Relaxed surfaces of La3PtSn (Pnma)

Miller indices refer to the conventional cell with roughly a = 11.9 Å, b = 4.4 Å, c = 11.6 Å. A slab's termination, or an adsorbate's site, needn't be the most stable one. Unless it was free, the lattice is the bulk crystal's, which may come from another functional.

A (101) slab (24 La, 8 Pt and 8 Sn atoms, net moment 7.5 μB), relaxed in r2SCAN+rVV10:
40
Lattice="4.4988 0 0 0 16.7494 0 0 0 31.2292" pbc="T T F"
La 3.374 6.587 7.945
La 3.374 11.646 8.064
La 3.374 15.427 8.445
Pt 1.125 0.578 8.904
Pt 3.374 9.034 9.191
La 3.374 2.479 9.669
Sn 1.125 5.008 9.665
Sn 1.125 13.262 9.745
La 1.125 10.038 10.76
La 3.374 6.9 11.39
La 1.125 16.344 11.514
La 3.374 13.258 12.289
Sn 3.374 1.628 12.884
La 1.125 4.021 13.033
Sn 3.374 9.985 13.133
Pt 3.374 5.716 14.121
Pt 1.125 14.126 14.124
La 1.125 7.806 14.322
La 1.125 0.113 15.013
La 1.125 11.285 15.154
La 3.374 2.949 16.075
La 3.374 14.121 16.216
La 3.374 6.428 16.907
Pt 3.374 0.108 17.105
Pt 1.125 8.518 17.108
Sn 1.125 4.249 18.096
La 3.374 10.213 18.196
Sn 1.125 12.606 18.345
La 1.125 0.976 18.941
La 3.374 14.64 19.715
La 1.125 7.335 19.839
La 3.374 4.196 20.469
Sn 3.374 0.972 21.484
Sn 3.374 9.226 21.564
La 1.125 11.755 21.56
Pt 1.125 5.2 22.039
Pt 3.374 13.657 22.325
La 1.125 15.557 22.784
La 1.125 2.589 23.166
La 1.125 7.647 23.284
